Relaxed structures: R-3m MgAl2Se4(0001) on I41/a CaZnF4(112)

4 cells of MgAl2Se4(0001) on 1 of CaZnF4(112), with [10-10] along [11-1]; the film is strained by −1.7% and −4.4% in the plane and +2.1% along its normal. The learned potential PET-MAD placed the film on the substrate, for up to three pairs of terminations. DFT then relaxed up to 6 Å on each side of the interface, with the rest of the substrate held and the rest of the film rigid, and the same atoms of each slab alone.

The interface (16 Al, 12 Ca, 48 F, 8 Mg, 32 Se and 12 Zn atoms), relaxed in r2SCAN+rVV10:
128
Lattice="6.5987 0 0 0 7.4097 0 0 0 56" pbc="T T F"
F 4.355 2.463 6.648
F 4.391 5.483 7.101
F 0.602 4.019 7.407
F 0.541 7.206 7.42
Ca 6.094 1.92 7.825
Ca 3.011 3.796 7.765
Zn 6.122 5.577 7.836
F 1.878 1.848 8.122
Zn 2.54 0.089 8.311
F 4.433 0.435 8.666
F 2.299 5.695 8.816
F 4.916 3.531 9.069
F 6.228 5.888 9.776
F 6.477 1.526 10.083
F 2.41 3.479 10.258
F 2.487 0.287 10.522
Ca 4.901 0.019 10.906
Zn 1.511 1.948 10.966
Zn 4.795 3.728 10.968
Ca 1.563 5.532 10.976
F 3.909 5.397 11.337
F 0.015 3.922 11.708
F 4.279 2.055 11.775
F 0.27 7.131 12.118
F 1.666 2.131 12.869
F 1.917 5.279 13.239
F 4.328 7.186 13.236
F 4.64 3.929 13.696
Zn 0.358 0 14.026
Ca 3.658 1.852 14.026
Ca 0.358 3.705 14.026
Zn 3.658 5.557 14.026
F 5.975 1.629 14.357
F 2.099 0.278 14.814
F 6.287 5.781 14.817
F 2.35 3.426 15.184
F 3.746 5.835 15.935
F 3.997 1.574 16.305
F 6.408 3.481 16.301
F 0.122 0.224 16.762
Ca 2.438 0 17.092
Zn 5.738 1.852 17.092
Zn 2.438 3.705 17.092
Ca 5.738 5.557 17.092
F 1.456 5.333 17.422
F 1.769 2.076 17.883
F 4.179 3.983 17.879
F 4.43 7.131 18.25
F 5.826 2.131 19
F 6.083 5.316 19.379
F 1.86 7.204 19.36
F 2.202 3.892 19.79
Ca 4.537 3.728 20.147
Zn 1.267 5.539 20.129
Zn 4.554 7.369 20.148
Ca 1.21 1.85 20.191
F 3.592 1.597 20.591
F 3.765 5.793 20.905
F 6.237 0.31 20.99
F 6.488 3.399 21.326
F 1.215 5.752 22.028
F 3.858 3.557 22.334
F 1.637 1.507 22.446
Zn 3.493 1.81 22.945
F 4.245 0.079 22.972
Ca 0.01 7.382 23.242
Zn 0.014 3.698 23.259
Ca 3.164 5.512 23.265
F 5.608 2.083 23.721
F 5.562 5.29 23.656
F 1.768 3.819 23.974
F 1.859 6.953 24.333
Se 3.175 1.728 26.438
Se 6.465 3.58 26.527
Se 3.207 5.397 26.541
Se 6.424 7.285 26.538
Al 2.055 7.283 27.545
Al 5.322 1.739 27.617
Al 2.055 3.549 27.598
Al 5.36 5.415 27.653
Se 1.984 7.287 29.837
Se 5.273 1.731 29.893
Se 1.985 3.576 29.877
Se 5.286 5.435 29.921
Mg 3.106 1.729 31.36
Mg 6.405 3.581 31.36
Mg 3.106 5.434 31.36
Mg 6.405 7.286 31.36
Se 0.93 1.727 32.834
Se 4.23 3.58 32.834
Se 0.93 5.432 32.834
Se 4.23 7.285 32.834
Al 0.9 1.729 35.115
Al 4.199 3.581 35.115
Al 0.9 5.434 35.115
Al 4.199 7.286 35.115
Se 3.081 1.73 36.221
Se 6.38 3.583 36.221
Se 3.081 5.435 36.221
Se 6.38 7.288 36.221
Se 0.937 1.728 39.631
Se 4.237 3.581 39.631
Se 0.937 5.433 39.631
Se 4.237 7.285 39.631
Al 3.119 1.728 40.736
Al 6.418 3.58 40.736
Al 3.119 5.432 40.736
Al 6.418 7.285 40.736
Se 3.082 1.73 43.016
Se 6.381 3.582 43.016
Se 3.082 5.434 43.016
Se 6.381 7.287 43.016
Mg 0.906 1.729 44.49
Mg 4.206 3.581 44.49
Mg 0.906 5.434 44.49
Mg 4.206 7.286 44.49
Se 5.343 1.737 45.971
Se 2.043 3.589 45.971
Se 5.343 5.442 45.971
Se 2.043 7.294 45.971
Al 5.3 1.724 48.241
Al 2 3.576 48.241
Al 5.3 5.428 48.241
Al 2 7.281 48.241
Se 0.883 1.729 49.345
Se 4.182 3.581 49.345
Se 0.883 5.434 49.345
Se 4.182 7.286 49.345

The strained slab of R-3m MgAl2Se4(0001) alone (16 Al, 8 Mg and 32 Se atoms), relaxed in r2SCAN+rVV10:
56
Lattice="6.5987 0 0 0 7.4097 0 0 0 36" pbc="T T F"
Se 3.182 1.729 6.578
Se 6.481 3.581 6.578
Se 3.182 5.434 6.578
Se 6.481 7.286 6.578
Al 5.366 1.729 7.689
Al 2.067 3.581 7.689
Al 5.366 5.433 7.689
Al 2.067 7.286 7.689
Se 5.291 1.748 9.966
Se 1.991 3.6 9.966
Se 5.291 5.453 9.966
Se 1.991 7.305 9.966
Mg 3.113 1.75 11.437
Mg 6.413 3.602 11.437
Mg 3.113 5.455 11.437
Mg 6.413 7.307 11.437
Se 0.938 1.748 12.912
Se 4.237 3.601 12.912
Se 0.938 5.453 12.912
Se 4.237 7.306 12.912
Al 0.907 1.75 15.193
Al 4.206 3.603 15.193
Al 0.907 5.455 15.193
Al 4.206 7.307 15.193
Se 3.088 1.752 16.299
Se 6.388 3.604 16.299
Se 3.088 5.456 16.299
Se 6.388 7.309 16.299
Se 0.945 1.749 19.709
Se 4.244 3.602 19.709
Se 0.945 5.454 19.709
Se 4.244 7.307 19.709
Al 3.126 1.749 20.814
Al 6.426 3.601 20.814
Al 3.126 5.454 20.814
Al 6.426 7.306 20.814
Se 3.089 1.751 23.094
Se 6.388 3.603 23.094
Se 3.089 5.455 23.094
Se 6.388 7.308 23.094
Mg 0.914 1.75 24.567
Mg 4.213 3.602 24.567
Mg 0.914 5.455 24.567
Mg 4.213 7.307 24.567
Se 5.35 1.758 26.049
Se 2.051 3.61 26.049
Se 5.35 5.463 26.049
Se 2.051 7.315 26.049
Al 5.307 1.745 28.319
Al 2.008 3.597 28.319
Al 5.307 5.45 28.319
Al 2.008 7.302 28.319
Se 0.89 1.75 29.422
Se 4.189 3.603 29.422
Se 0.89 5.455 29.422
Se 4.189 7.307 29.422
